Relaxed surfaces of Ti3B4Cd2 (P-3m1)

Miller indices refer to the conventional cell with roughly a = 3.0 Å, c = 13.7 Å. A slab's termination, or an adsorbate's site, needn't be the most stable one. Unless it was free, the lattice is the bulk crystal's, which may come from another functional.

A (0001) slab (4 B, 2 Cd and 3 Ti atoms), relaxed in RPBE:
9
Lattice="3.0786 0 0 -1.5393 2.6661 0 0 0 25.9448" pbc="T T F"
Cd 1.539 0.889 7.289
Ti 0 0 9.805
B 1.539 0.889 11.343
B 0 1.777 11.334
Ti 0 0 12.972
B 1.539 0.889 14.611
B 0 1.777 14.602
Ti 0 0 16.14
Cd 0 1.777 18.656

A (0001) slab with H added as an adsorbate (16 B, 8 Cd, 1 H and 12 Ti atoms), relaxed in RPBE with the first 20 atoms held:
37
Lattice="6.1572 0 0 -3.0786 5.3323 0 0 0 25.9448" pbc="T T F"
Cd 1.539 0.889 6.039
Cd 4.618 0.889 6.039
Cd 0 3.555 6.039
Cd 3.079 3.555 6.039
Ti 0 0 8.555
Ti 3.079 0 8.555
Ti -1.539 2.666 8.555
Ti 1.539 2.666 8.555
B 1.539 0.889 10.093
B 4.618 0.889 10.093
B 0 1.777 10.084
B 3.079 1.777 10.084
B 0 3.555 10.093
B 3.079 3.555 10.093
B -1.539 4.444 10.084
B 1.539 4.444 10.084
Ti 0 0 11.722
Ti 3.079 0 11.722
Ti -1.539 2.666 11.722
Ti 1.539 2.666 11.722
B 1.54 0.889 13.359
B 4.617 0.889 13.359
B 0 1.779 13.351
B 3.079 1.777 13.351
B 0 3.555 13.365
B 3.079 3.554 13.359
B -1.538 4.443 13.351
B 1.538 4.443 13.351
Ti 0 0 14.856
Ti 3.079 0.003 14.902
Ti 1.542 2.665 14.902
Ti 4.616 2.665 14.902
Cd 0.002 1.798 17.379
Cd 3.08 1.778 17.359
Cd -1.52 4.434 17.379
Cd 1.525 4.436 17.379
H 0 0 18.469

A (0001) slab with H added as an adsorbate (16 B, 8 Cd, 1 H and 12 Ti atoms), relaxed in RPBE with the first 20 atoms held:
37
Lattice="6.1572 0 0 -3.0786 5.3323 0 0 0 25.9448" pbc="T T F"
Cd 1.539 0.889 6.039
Cd 4.618 0.889 6.039
Cd 0 3.555 6.039
Cd 3.079 3.555 6.039
Ti 0 0 8.555
Ti 3.079 0 8.555
Ti -1.539 2.666 8.555
Ti 1.539 2.666 8.555
B 1.539 0.889 10.093
B 4.618 0.889 10.093
B 0 1.777 10.084
B 3.079 1.777 10.084
B 0 3.555 10.093
B 3.079 3.555 10.093
B -1.539 4.444 10.084
B 1.539 4.444 10.084
Ti 0 0 11.722
Ti 3.079 0 11.722
Ti -1.539 2.666 11.722
Ti 1.539 2.666 11.722
B 1.539 4.444 13.346
B 1.539 0.889 13.352
B 4.618 0.892 13.364
B -0.005 1.78 13.353
B 3.083 1.78 13.353
B -0.003 3.553 13.364
B 3.081 3.553 13.364
B -1.539 4.438 13.353
Ti 0.011 0.006 14.865
Ti 3.068 0.006 14.865
Ti 1.539 2.654 14.865
Ti -1.539 2.666 14.97
Cd 1.539 4.444 17.22
Cd -0.005 1.78 17.431
Cd 3.083 1.78 17.431
Cd -1.539 4.438 17.431
H 1.539 0.889 18.577

A (0001) slab with H added as an adsorbate (16 B, 8 Cd, 1 H and 12 Ti atoms), relaxed in RPBE with the first 20 atoms held:
37
Lattice="6.1572 0 0 -3.0786 5.3323 0 0 0 25.9448" pbc="T T F"
Cd 1.539 0.889 6.039
Cd 4.618 0.889 6.039
Cd 0 3.555 6.039
Cd 3.079 3.555 6.039
Ti 0 0 8.555
Ti 3.079 0 8.555
Ti -1.539 2.666 8.555
Ti 1.539 2.666 8.555
B 1.539 0.889 10.093
B 4.618 0.889 10.093
B 0 1.777 10.084
B 3.079 1.777 10.084
B 0 3.555 10.093
B 3.079 3.555 10.093
B -1.539 4.444 10.084
B 1.539 4.444 10.084
Ti 0 0 11.722
Ti 3.079 0 11.722
Ti -1.539 2.666 11.722
Ti 1.539 2.666 11.722
B 3.079 1.777 13.349
B -1.539 4.444 13.349
B 1.539 4.444 13.349
B 1.541 0.888 13.361
B 4.617 0.888 13.361
B 0 1.777 13.353
B 0 3.556 13.361
B 3.079 3.555 13.357
Ti 0 0.003 14.886
Ti 3.079 0 14.903
Ti -1.537 2.665 14.886
Ti 1.537 2.665 14.886
Cd 3.079 1.772 17.317
Cd -1.534 4.447 17.317
Cd 1.534 4.447 17.317
Cd 0 1.777 17.458
H 0 1.777 19.21
